Relaxed structures from a DFT study of Hf in place of Al at the 180° domain wall on (21-30) in wurtzite AlN

They can include metastable forms and reference structures, such as a clean host or a free molecule. Learned potentials proposed many of the starting structures, and made any amorphous part.

The defect with the wall at one place (Al107HfN108, charge +1), relaxed in r2SCAN+rVV10:
216
Lattice="9.8285 0 0 0 8.3758 0 -0.0001 2.9919 28.0527" pbc="T T T"
N 2.594 0.243 0.377
N 7.508 0.243 0.377
Al 4.518 0.255 0.382
Al 9.432 0.255 0.382
N 0.137 2.024 0.721
Al 2.061 2.011 0.723
N 5.05 2.024 0.723
Al 6.974 2.011 0.724
N 2.592 5.636 1.416
Al 4.52 5.638 1.422
N 7.506 5.636 1.416
Al 9.434 5.639 1.42
N 0.151 7.423 1.741
Al 2.045 7.417 1.73
N 5.065 7.423 1.743
Al 6.958 7.417 1.73
N 2.606 2.64 2.432
Al 4.503 2.639 2.424
N 7.52 2.64 2.432
Al 9.417 2.639 2.421
N 0.15 4.427 2.773
Al 2.048 4.432 2.765
N 5.064 4.428 2.778
Al 6.961 4.432 2.765
N 2.604 8.023 3.464
Al 4.505 8.025 3.464
N 7.518 8.023 3.464
Al 9.419 8.025 3.461
N 0.148 1.44 3.806
Al 2.05 1.439 3.804
N 5.062 1.441 3.811
Al 6.963 1.439 3.804
N 2.606 5.03 4.499
Al 4.506 5.03 4.496
N 7.519 5.029 4.499
Al 9.42 5.03 4.489
N 0.148 6.822 4.84
Al 2.052 6.823 4.833
N 5.062 6.824 4.845
Al 6.965 6.824 4.833
N 2.606 2.039 5.535
Al 4.508 2.039 5.528
N 7.52 2.039 5.535
Al 9.422 2.038 5.52
N 0.15 3.831 5.867
Al 2.053 3.833 5.866
N 5.063 3.832 5.882
Al 6.963 3.832 5.866
N 2.606 7.423 6.569
Al 4.508 7.423 6.561
N 7.52 7.423 6.569
Al 9.423 7.422 6.554
N 0.15 0.838 6.906
Al 2.052 0.839 6.901
N 5.063 0.841 6.918
Al 6.965 0.84 6.902
N 2.61 4.433 7.603
Al 4.511 4.433 7.597
N 7.519 4.432 7.601
Al 9.422 4.433 7.572
N 0.15 6.22 7.941
Al 2.052 6.224 7.934
Al 6.963 6.226 7.933
N 5.063 6.228 7.953
N 2.606 1.438 8.641
Al 4.507 1.44 8.63
N 7.522 1.439 8.64
Al 9.425 1.438 8.613
N 0.154 3.237 8.95
Al 2.056 3.232 8.959
N 5.062 3.233 8.993
Al 6.959 3.231 8.96
N 2.61 6.823 9.675
Al 4.506 6.823 9.67
N 7.523 6.826 9.673
Al 9.421 6.815 9.652
N 0.157 8.596 9.993
Al 2.056 8.612 10.008
N 5.063 8.618 10.026
Al 6.956 8.614 10.003
Al 9.413 3.86 10.632
N 2.619 3.834 10.709
Al 4.516 3.844 10.713
N 7.525 3.842 10.701
N 0.139 5.625 11.045
Al 2.074 5.621 11.025
N 5.047 5.625 11.045
Al 6.973 5.628 11.021
N 2.606 9.226 11.733
Al 4.534 9.24 11.732
N 7.506 9.228 11.723
Al 9.421 9.203 11.666
N 0.147 2.6 11.935
Al 2.09 2.614 12.029
Al 6.987 2.624 12.038
N 5.077 2.645 12.103
N 2.165 6.233 12.848
Al 5.144 6.247 12.838
N 7.065 6.249 12.837
Al 0.247 6.306 12.824
Al 2.702 8.006 13.197
N 4.619 8.014 13.198
Al 7.6 8.018 13.193
N 9.535 8.06 13.191
Hf 0.035 3.236 13.87
N 2.136 3.238 13.877
Al 5.192 3.245 13.898
N 7.223 3.241 13.883
Al 2.723 5.04 14.212
N 4.628 5.022 14.216
Al 7.572 5.112 14.233
N 9.48 5.2 14.247
Al 0.256 8.566 14.943
N 2.151 8.622 14.914
Al 5.156 8.608 14.912
N 7.051 8.604 14.916
Al 2.719 2.033 15.267
N 4.628 2.047 15.25
Al 7.569 1.992 15.329
N 9.477 1.932 15.389
N 2.156 5.627 15.943
Al 5.149 5.633 15.973
N 7.047 5.633 15.967
Al 0.259 5.662 16.007
Al 2.708 7.425 16.314
N 4.603 7.427 16.299
Al 7.612 7.422 16.325
N 9.516 7.421 16.333
N 2.153 2.63 16.986
Al 5.149 2.639 17.015
N 7.047 2.636 17.013
Al 0.255 2.618 17.068
Al 2.702 4.431 17.346
N 4.6 4.432 17.336
N 9.52 4.421 17.33
Al 7.61 4.43 17.351
N 2.147 8.02 18.028
Al 5.157 8.021 18.041
N 7.059 8.024 18.033
Al 0.245 8.024 18.061
Al 2.705 9.81 18.391
N 4.602 9.814 18.375
Al 7.612 9.813 18.405
N 9.515 9.81 18.413
Al 0.243 5.028 19.083
N 2.144 5.027 19.059
Al 5.159 5.03 19.076
N 7.062 5.029 19.063
Al 2.702 6.821 19.42
N 4.604 6.823 19.407
Al 7.614 6.823 19.424
N 9.517 6.819 19.415
Al 0.246 10.413 20.135
N 2.148 10.414 20.102
Al 5.156 10.414 20.116
N 7.057 10.415 20.11
N 4.603 3.833 20.442
N 9.517 3.832 20.447
Al 2.702 3.832 20.454
Al 7.614 3.832 20.458
N 2.147 7.422 21.134
Al 5.158 7.422 21.145
N 7.06 7.422 21.136
Al 0.244 7.421 21.151
Al 2.703 9.214 21.492
N 4.603 9.215 21.481
Al 7.615 9.215 21.496
N 9.517 9.213 21.491
Al 0.245 4.432 22.182
N 2.147 4.431 22.168
Al 5.159 4.431 22.179
N 7.06 4.432 22.17
Al 2.703 6.224 22.522
N 4.604 6.224 22.513
Al 7.616 6.224 22.524
N 9.518 6.223 22.517
Al 0.245 9.814 23.221
N 2.148 9.815 23.207
Al 5.158 9.815 23.216
N 7.061 9.816 23.21
N 4.605 3.234 23.548
Al 2.704 3.234 23.553
Al 7.618 3.234 23.554
N 9.519 3.234 23.55
Al 0.246 6.824 24.246
N 2.148 6.822 24.239
Al 5.16 6.824 24.244
N 7.062 6.822 24.24
Al 2.705 8.614 24.587
N 4.606 8.616 24.586
Al 7.619 8.614 24.588
N 9.52 8.615 24.589
Al 0.248 3.831 25.283
N 2.146 3.836 25.272
Al 5.162 3.831 25.282
N 7.06 3.836 25.273
Al 2.707 5.624 25.625
N 4.604 5.623 25.617
Al 7.621 5.624 25.626
N 9.518 5.623 25.618
Al 0.252 9.222 26.32
N 2.145 9.216 26.308
Al 5.165 9.222 26.319
N 7.059 9.216 26.308
Al 2.691 11.001 26.627
N 4.618 11.004 26.632
Al 7.604 11.001 26.627
N 9.532 11.003 26.633
N 2.16 6.239 27.327
N 7.073 6.239 27.327
Al 0.236 6.252 27.325
Al 5.149 6.251 27.325
Al 2.693 8.008 27.667
N 4.617 8.02 27.672
Al 7.606 8.008 27.667
N 9.53 8.019 27.672

The defect with the wall at one place (Al107HfN108, charge +1), relaxed in r2SCAN+rVV10:
216
Lattice="9.8285 0 0 0 8.3758 0 -0.0001 2.9919 28.0527" pbc="T T T"
N 2.594 0.244 0.377
N 7.508 0.244 0.377
Al 4.517 0.255 0.383
Al 9.432 0.255 0.382
N 0.136 2.024 0.722
Al 2.061 2.012 0.724
N 5.05 2.024 0.723
Al 6.974 2.011 0.724
N 2.592 5.636 1.416
Al 4.52 5.639 1.422
N 7.506 5.636 1.416
Al 9.434 5.639 1.42
N 0.151 7.423 1.741
Al 2.045 7.417 1.73
N 5.064 7.424 1.743
Al 6.958 7.417 1.73
N 2.606 2.641 2.432
Al 4.503 2.639 2.424
N 7.52 2.641 2.432
Al 9.417 2.639 2.422
N 0.15 4.428 2.773
Al 2.047 4.433 2.765
N 5.064 4.428 2.777
Al 6.961 4.432 2.764
N 2.604 8.023 3.465
Al 4.504 8.025 3.464
N 7.518 8.024 3.464
Al 9.419 8.025 3.461
N 0.147 1.441 3.807
Al 2.049 1.439 3.804
N 5.061 1.442 3.811
Al 6.963 1.439 3.804
N 2.606 5.031 4.499
Al 4.506 5.031 4.496
N 7.518 5.031 4.498
Al 9.42 5.031 4.488
N 0.148 6.823 4.84
Al 2.051 6.824 4.834
N 5.061 6.825 4.845
Al 6.964 6.825 4.833
N 2.605 2.039 5.536
Al 4.507 2.039 5.528
N 7.519 2.04 5.535
Al 9.422 2.039 5.521
N 0.15 3.832 5.866
Al 2.052 3.833 5.865
N 5.062 3.833 5.881
Al 6.963 3.833 5.864
N 2.605 7.424 6.571
Al 4.507 7.425 6.561
N 7.52 7.424 6.569
Al 9.422 7.423 6.554
N 0.149 0.84 6.907
Al 2.051 0.841 6.902
N 5.062 0.843 6.918
Al 6.964 0.842 6.902
N 2.609 4.434 7.601
Al 4.509 4.434 7.595
N 7.518 4.434 7.599
Al 9.42 4.434 7.57
N 0.149 6.22 7.941
Al 2.052 6.224 7.937
Al 6.962 6.226 7.933
N 5.061 6.228 7.953
N 2.604 1.441 8.643
Al 4.507 1.441 8.633
N 7.521 1.442 8.641
Al 9.424 1.439 8.617
N 0.153 3.241 8.949
Al 2.055 3.238 8.96
N 5.061 3.236 8.99
Al 6.959 3.236 8.959
Al 9.421 6.818 9.646
N 2.604 6.819 9.681
Al 4.505 6.826 9.665
N 7.519 6.824 9.671
N 0.152 8.6 9.997
Al 2.054 8.611 10.001
N 5.059 8.621 10.028
Al 6.957 8.614 9.998
Al 9.412 3.855 10.631
N 2.616 3.842 10.708
Al 4.516 3.84 10.709
N 7.522 3.846 10.698
Al 6.953 5.636 11.041
N 0.145 5.63 11.068
Al 2.052 5.632 11.062
N 5.061 5.63 11.06
N 2.616 9.214 11.748
N 7.522 9.216 11.741
Al 9.412 9.185 11.693
Al 4.512 9.223 11.753
N 0.146 2.596 11.931
Al 2.094 2.617 12.022
Al 6.987 2.626 12.031
N 5.072 2.64 12.096
Al 9.404 6.32 12.744
N 2.599 6.236 12.786
Al 4.526 6.255 12.762
N 7.485 6.263 12.758
Al 2.074 8.016 13.118
N 5.04 8.029 13.127
Al 6.956 8.031 13.111
N 0.142 8.064 13.12
Hf 0.043 3.239 13.867
N 2.142 3.232 13.873
Al 5.195 3.244 13.891
N 7.217 3.236 13.876
Al 2.717 5.017 14.242
N 4.654 5.011 14.23
Al 7.545 5.094 14.248
N 9.495 5.185 14.266
N 2.167 8.622 14.933
Al 5.136 8.615 14.941
N 7.062 8.605 14.933
Al 0.244 8.571 14.97
N 4.628 2.05 15.249
Al 2.724 2.024 15.266
Al 7.573 1.986 15.323
N 9.477 1.936 15.386
N 2.156 5.625 15.948
Al 5.154 5.631 15.97
N 7.047 5.637 15.97
Al 0.261 5.659 16.006
Al 2.71 7.424 16.311
N 4.6 7.421 16.302
Al 7.614 7.424 16.32
N 9.515 7.416 16.338
N 2.155 2.63 16.985
Al 5.152 2.642 17.015
N 7.05 2.637 17.009
Al 0.257 2.619 17.069
N 4.602 4.433 17.338
N 9.521 4.421 17.334
Al 2.705 4.428 17.351
Al 7.613 4.43 17.353
N 2.148 8.017 18.029
Al 5.16 8.019 18.044
N 7.061 8.022 18.033
Al 0.247 8.022 18.066
Al 2.706 9.809 18.389
N 4.604 9.813 18.373
Al 7.612 9.812 18.403
N 9.516 9.809 18.412
Al 0.244 5.027 19.085
N 2.145 5.027 19.061
Al 5.16 5.029 19.077
N 7.063 5.028 19.064
Al 2.703 6.821 19.422
N 4.605 6.822 19.408
Al 7.615 6.822 19.425
N 9.518 6.818 19.417
Al 0.247 10.412 20.135
N 2.149 10.413 20.101
Al 5.157 10.413 20.115
N 7.058 10.414 20.109
N 4.604 3.832 20.442
N 9.518 3.83 20.449
Al 2.703 3.831 20.455
Al 7.615 3.831 20.458
N 2.147 7.421 21.135
Al 5.159 7.422 21.146
N 7.061 7.422 21.137
Al 0.245 7.42 21.153
Al 2.704 9.214 21.491
N 4.604 9.215 21.481
Al 7.615 9.214 21.495
N 9.518 9.212 21.491
Al 0.246 4.431 22.183
N 2.148 4.43 22.169
Al 5.159 4.43 22.179
N 7.061 4.431 22.171
Al 2.703 6.223 22.523
N 4.605 6.223 22.514
Al 7.617 6.223 22.524
N 9.519 6.222 22.518
Al 0.246 9.814 23.221
N 2.148 9.815 23.207
Al 5.159 9.815 23.216
N 7.061 9.815 23.209
N 4.605 3.234 23.548
Al 2.705 3.233 23.553
Al 7.618 3.233 23.554
N 9.52 3.233 23.551
Al 0.247 6.824 24.247
N 2.149 6.821 24.24
Al 5.161 6.824 24.245
N 7.063 6.822 24.241
Al 2.706 8.613 24.587
N 4.606 8.615 24.586
Al 7.62 8.614 24.588
N 9.52 8.615 24.589
Al 0.249 3.831 25.284
N 2.146 3.835 25.272
Al 5.163 3.831 25.282
N 7.06 3.836 25.273
Al 2.708 5.624 25.625
N 4.604 5.623 25.617
Al 7.622 5.624 25.626
N 9.518 5.622 25.618
Al 0.252 9.222 26.32
N 2.146 9.216 26.308
Al 5.166 9.222 26.319
N 7.059 9.216 26.308
Al 2.691 11.001 26.627
N 4.618 11.003 26.633
Al 7.604 11 26.627
N 9.533 11.003 26.633
N 2.16 6.239 27.327
N 7.074 6.239 27.327
Al 0.236 6.252 27.325
Al 5.149 6.252 27.325
Al 2.693 8.008 27.667
N 4.617 8.02 27.672
Al 7.606 8.008 27.666
N 9.53 8.019 27.672

The defect with the wall at one place (Al107HfN108, charge +1), relaxed in r2SCAN+rVV10:
216
Lattice="9.8285 0 0 0 8.3758 0 -0.0001 2.9919 28.0527" pbc="T T T"
N 2.597 0.244 0.379
N 7.511 0.244 0.379
Al 4.521 0.255 0.384
Al 9.435 0.255 0.384
N 0.14 2.024 0.723
Al 2.064 2.011 0.725
N 5.054 2.025 0.724
Al 6.978 2.012 0.725
N 2.596 5.636 1.417
Al 4.523 5.639 1.423
N 7.509 5.636 1.418
Al 9.437 5.639 1.422
N 0.154 7.423 1.743
Al 2.048 7.417 1.732
N 5.068 7.424 1.744
Al 6.962 7.417 1.732
N 2.609 2.641 2.433
Al 4.506 2.639 2.425
N 7.523 2.641 2.433
Al 9.42 2.639 2.423
N 0.153 4.428 2.775
Al 2.051 4.433 2.766
N 5.067 4.428 2.779
Al 6.964 4.432 2.767
N 2.607 8.024 3.465
Al 4.508 8.025 3.465
N 7.521 8.023 3.466
Al 9.422 8.025 3.463
N 0.15 1.441 3.808
Al 2.052 1.439 3.804
N 5.064 1.442 3.812
Al 6.966 1.439 3.805
N 2.608 5.031 4.499
Al 4.509 5.031 4.496
N 7.521 5.03 4.501
Al 9.422 5.031 4.49
N 0.15 6.823 4.842
Al 2.054 6.824 4.835
N 5.065 6.824 4.846
Al 6.967 6.824 4.836
N 2.608 2.04 5.535
Al 4.51 2.04 5.528
N 7.522 2.04 5.537
Al 9.424 2.039 5.522
N 0.152 3.832 5.869
Al 2.054 3.834 5.865
N 5.065 3.833 5.881
Al 6.966 3.833 5.869
N 2.608 7.424 6.571
Al 4.51 7.424 6.562
N 7.522 7.423 6.572
Al 9.424 7.423 6.557
N 0.151 0.84 6.908
Al 2.053 0.841 6.901
N 5.064 0.842 6.918
Al 6.966 0.841 6.904
N 2.611 4.434 7.599
Al 4.512 4.434 7.594
N 7.52 4.433 7.606
Al 9.422 4.434 7.573
N 0.151 6.221 7.944
Al 2.054 6.225 7.935
Al 6.965 6.226 7.939
N 5.064 6.227 7.954
N 2.606 1.443 8.641
Al 4.509 1.442 8.631
N 7.523 1.441 8.642
Al 9.425 1.438 8.616
N 0.152 3.239 8.953
Al 2.055 3.239 8.958
N 5.066 3.236 8.988
Al 6.964 3.233 8.969
N 2.607 6.822 9.677
Al 4.511 6.826 9.668
N 7.522 6.823 9.681
Al 9.423 6.817 9.653
N 0.152 8.601 9.997
Al 2.054 8.613 9.998
N 5.064 8.622 10.024
Al 6.961 8.619 10.003
Al 9.413 3.85 10.638
N 2.62 3.848 10.696
Al 4.518 3.848 10.695
N 7.514 3.831 10.718
Al 2.053 5.634 11.048
Al 6.963 5.631 11.05
N 0.145 5.628 11.071
N 5.066 5.634 11.065
N 2.622 9.213 11.739
Al 4.516 9.208 11.746
N 7.515 9.224 11.749
Al 9.411 9.188 11.693
N 0.191 2.593 11.94
Al 2.098 2.621 12.017
N 5.039 2.644 12.114
Al 6.945 2.634 12.087
N 2.618 6.247 12.782
Al 4.51 6.243 12.783
N 7.516 6.228 12.797
Al 9.409 6.295 12.776
Al 2.07 8.032 13.107
N 5.05 8.021 13.123
Al 6.971 8.02 13.113
N 0.134 8.063 13.114
N 2.45 3.244 13.826
N 7.527 3.242 13.828
Hf 9.627 3.248 13.832
Al 4.473 3.257 13.814
N 5.011 5.023 14.165
Al 6.948 5.032 14.162
Al 2.127 5.105 14.187
N 0.18 5.2 14.201
N 2.159 8.603 14.933
Al 5.141 8.629 14.931
N 7.07 8.612 14.928
Al 0.243 8.565 14.965
Al 2.68 1.994 15.312
N 4.593 2.037 15.263
Al 7.581 1.985 15.32
N 9.526 1.935 15.395
N 2.192 5.641 15.999
Al 5.137 5.637 15.993
N 7.065 5.627 15.961
Al 0.271 5.67 16.046
Al 2.727 7.428 16.322
N 4.613 7.431 16.3
Al 7.614 7.409 16.306
N 9.511 7.416 16.337
N 2.15 2.635 17.007
Al 5.156 2.639 16.998
N 7.055 2.636 16.996
Al 0.26 2.622 17.077
N 4.61 4.426 17.341
Al 7.616 4.433 17.338
N 9.523 4.421 17.337
Al 2.718 4.428 17.362
N 2.152 8.024 18.034
Al 5.169 8.023 18.044
N 7.068 8.019 18.027
Al 0.249 8.027 18.067
Al 2.714 9.81 18.402
N 4.611 9.817 18.372
Al 7.614 9.81 18.398
N 9.517 9.81 18.416
Al 0.249 5.027 19.091
N 2.15 5.027 19.069
Al 5.169 5.028 19.08
N 7.07 5.026 19.059
Al 2.707 6.822 19.424
N 4.61 6.822 19.406
Al 7.62 6.821 19.421
N 9.524 6.819 19.417
Al 0.251 10.412 20.138
N 2.153 10.414 20.109
Al 5.163 10.415 20.114
N 7.063 10.413 20.106
N 4.61 3.832 20.445
Al 2.708 3.832 20.461
Al 7.62 3.831 20.456
N 9.522 3.83 20.452
N 2.152 7.421 21.137
Al 5.164 7.421 21.145
N 7.066 7.421 21.135
Al 0.25 7.42 21.154
Al 2.709 9.214 21.496
N 4.61 9.215 21.481
Al 7.619 9.214 21.494
N 9.522 9.212 21.494
Al 0.25 4.431 22.186
N 2.152 4.431 22.173
Al 5.164 4.43 22.181
N 7.066 4.431 22.17
Al 2.708 6.224 22.525
N 4.61 6.224 22.514
Al 7.621 6.223 22.524
N 9.523 6.223 22.519
Al 0.25 9.814 23.224
N 2.153 9.815 23.21
Al 5.164 9.815 23.216
N 7.066 9.815 23.209
N 4.61 3.234 23.55
Al 2.709 3.233 23.556
Al 7.622 3.233 23.555
N 9.524 3.233 23.553
Al 0.251 6.824 24.248
N 2.153 6.822 24.242
Al 5.165 6.824 24.245
N 7.067 6.822 24.241
Al 2.71 8.613 24.589
N 4.611 8.615 24.587
Al 7.624 8.613 24.589
N 9.524 8.615 24.591
Al 0.253 3.831 25.286
N 2.15 3.835 25.274
Al 5.167 3.831 25.284
N 7.064 3.835 25.273
Al 2.712 5.624 25.627
N 4.608 5.623 25.618
Al 7.625 5.624 25.627
N 9.522 5.622 25.619
Al 0.256 9.222 26.322
N 2.149 9.216 26.309
Al 5.17 9.222 26.32
N 7.063 9.216 26.309
Al 2.695 11 26.629
N 4.622 11.003 26.634
Al 7.608 11 26.628
N 9.536 11.003 26.635
N 2.163 6.239 27.328
N 7.077 6.239 27.328
Al 0.239 6.252 27.327
Al 5.153 6.252 27.326
Al 2.697 8.008 27.668
N 4.62 8.02 27.674
Al 7.61 8.008 27.668
N 9.534 8.019 27.674

The defect with the wall at one place (Al107HfN108, charge +1), relaxed in r2SCAN+rVV10:
216
Lattice="9.8285 0 0 0 8.3758 0 -0.0001 2.9919 28.0527" pbc="T T T"
N 2.597 0.244 0.379
N 7.511 0.243 0.378
Al 4.521 0.256 0.384
Al 9.435 0.256 0.383
N 0.139 2.025 0.723
Al 2.064 2.011 0.725
N 5.054 2.025 0.725
Al 6.978 2.011 0.725
N 2.595 5.636 1.418
Al 4.522 5.639 1.424
N 7.508 5.636 1.418
Al 9.436 5.639 1.422
N 0.153 7.423 1.743
Al 2.047 7.417 1.732
N 5.067 7.424 1.745
Al 6.961 7.417 1.732
N 2.608 2.641 2.434
Al 4.504 2.639 2.425
N 7.522 2.64 2.434
Al 9.419 2.639 2.424
N 0.151 4.428 2.776
Al 2.049 4.432 2.767
N 5.065 4.428 2.78
Al 6.963 4.432 2.767
N 2.605 8.023 3.466
Al 4.505 8.025 3.465
N 7.519 8.023 3.466
Al 9.419 8.025 3.463
N 0.148 1.441 3.809
Al 2.05 1.439 3.805
N 5.062 1.442 3.813
Al 6.963 1.439 3.806
N 2.605 5.03 4.501
Al 4.506 5.03 4.497
N 7.518 5.03 4.502
Al 9.419 5.03 4.492
N 0.147 6.823 4.843
Al 2.05 6.824 4.835
N 5.061 6.824 4.847
Al 6.964 6.824 4.836
N 2.604 2.039 5.537
Al 4.506 2.039 5.529
N 7.518 2.039 5.538
Al 9.42 2.039 5.524
N 0.148 3.832 5.872
Al 2.05 3.833 5.867
N 5.061 3.833 5.882
Al 6.962 3.833 5.869
N 2.603 7.424 6.572
Al 4.505 7.424 6.562
N 7.518 7.423 6.572
Al 9.42 7.423 6.557
N 0.147 0.84 6.91
Al 2.049 0.841 6.904
N 5.06 0.842 6.919
Al 6.962 0.841 6.905
N 2.605 4.433 7.602
Al 4.506 4.433 7.595
N 7.516 4.432 7.606
Al 9.417 4.434 7.577
N 0.146 6.221 7.945
Al 2.049 6.225 7.937
Al 6.96 6.226 7.938
N 5.059 6.226 7.954
N 2.6 1.442 8.644
Al 4.503 1.441 8.632
N 7.517 1.441 8.644
Al 9.419 1.438 8.619
N 0.145 3.238 8.959
Al 2.049 3.238 8.963
N 5.059 3.236 8.99
Al 6.957 3.234 8.968
N 2.601 6.822 9.676
Al 4.504 6.825 9.666
N 7.516 6.823 9.679
Al 9.417 6.818 9.652
N 0.145 8.604 10.003
Al 2.049 8.613 10.005
N 5.058 8.619 10.025
Al 6.956 8.617 10.006
Al 9.411 3.849 10.645
N 2.606 3.846 10.703
Al 4.504 3.845 10.698
N 7.51 3.833 10.718
Al 2.047 5.637 11.049
Al 6.957 5.634 11.049
N 0.138 5.631 11.067
N 5.059 5.634 11.064
N 2.607 9.207 11.746
Al 4.505 9.207 11.742
Al 9.409 9.19 11.697
N 7.509 9.221 11.751
N 0.181 2.603 11.968
Al 2.094 2.622 12.038
N 5.022 2.641 12.108
Al 6.918 2.628 12.063
N 2.606 6.248 12.781
Al 4.5 6.237 12.78
N 7.513 6.23 12.794
Al 9.411 6.284 12.77
Al 2.047 8.035 13.139
N 5.064 8.022 13.139
Al 6.956 8.027 13.142
N 0.142 8.06 13.133
N 2.513 3.236 13.838
Al 4.464 3.239 13.84
N 7.463 3.234 13.833
Hf 9.517 3.242 13.847
N 4.997 5.028 14.165
Al 2.128 5.087 14.178
Al 6.921 5.05 14.153
N 0.177 5.176 14.19
N 2.601 8.611 14.858
Al 4.522 8.627 14.854
N 7.504 8.628 14.859
Al 9.43 8.588 14.882
N 5.006 2.042 15.209
Al 6.925 2.003 15.222
N 0.181 1.942 15.321
Al 2.124 1.993 15.263
N 2.191 5.634 15.991
Al 5.138 5.64 15.992
N 7.063 5.619 15.954
Al 0.276 5.674 16.032
Al 2.717 7.406 16.344
N 4.635 7.418 16.319
Al 7.593 7.388 16.334
N 9.521 7.406 16.344
N 2.195 2.646 17.037
Al 5.139 2.648 17.041
N 7.07 2.634 17
Al 0.276 2.635 17.098
N 4.615 4.434 17.346
Al 7.624 4.42 17.329
N 9.53 4.422 17.329
Al 2.73 4.431 17.363
N 2.154 8.028 18.034
Al 5.176 8.023 18.043
N 7.07 8.022 18.031
Al 0.255 8.028 18.052
Al 2.726 9.811 18.405
N 4.617 9.81 18.385
Al 7.623 9.815 18.382
N 9.523 9.81 18.405
Al 0.254 5.033 19.087
N 2.155 5.032 19.069
Al 5.178 5.034 19.083
N 7.079 5.027 19.053
Al 2.713 6.824 19.427
N 4.615 6.825 19.41
Al 7.628 6.822 19.422
N 9.53 6.824 19.414
Al 0.256 10.412 20.135
N 2.157 10.414 20.111
Al 5.173 10.414 20.121
N 7.072 10.413 20.101
N 4.616 3.833 20.444
N 9.529 3.832 20.446
Al 2.713 3.833 20.459
Al 7.626 3.831 20.451
N 2.157 7.424 21.139
Al 5.169 7.423 21.147
N 7.071 7.422 21.134
Al 0.255 7.422 21.151
Al 2.713 9.216 21.497
N 4.615 9.216 21.484
Al 7.625 9.215 21.491
N 9.527 9.213 21.491
Al 0.254 4.432 22.183
N 2.156 4.432 22.172
Al 5.169 4.431 22.18
N 7.071 4.431 22.167
Al 2.712 6.225 22.525
N 4.614 6.224 22.515
Al 7.625 6.224 22.523
N 9.527 6.224 22.517
Al 0.253 9.815 23.222
N 2.156 9.816 23.211
Al 5.168 9.816 23.218
N 7.07 9.816 23.207
N 4.613 3.235 23.55
Al 2.712 3.234 23.556
Al 7.626 3.234 23.553
N 9.527 3.234 23.55
Al 0.254 6.824 24.247
N 2.156 6.822 24.241
Al 5.168 6.824 24.246
N 7.07 6.822 24.24
Al 2.713 8.614 24.589
N 4.614 8.616 24.587
Al 7.626 8.614 24.587
N 9.527 8.615 24.59
Al 0.255 3.832 25.285
N 2.153 3.836 25.274
Al 5.169 3.832 25.284
N 7.067 3.836 25.272
Al 2.714 5.625 25.627
N 4.61 5.623 25.618
Al 7.628 5.624 25.626
N 9.524 5.623 25.619
Al 0.257 9.222 26.321
N 2.151 9.216 26.31
Al 5.171 9.223 26.32
N 7.065 9.216 26.308
Al 2.696 11.001 26.628
N 4.624 11.004 26.634
Al 7.61 11.001 26.627
N 9.538 11.004 26.634
N 2.164 6.239 27.329
N 7.078 6.238 27.328
Al 0.24 6.252 27.326
Al 5.154 6.252 27.326
Al 2.697 8.008 27.668
N 4.621 8.02 27.674
Al 7.611 8.008 27.668
N 9.535 8.02 27.674
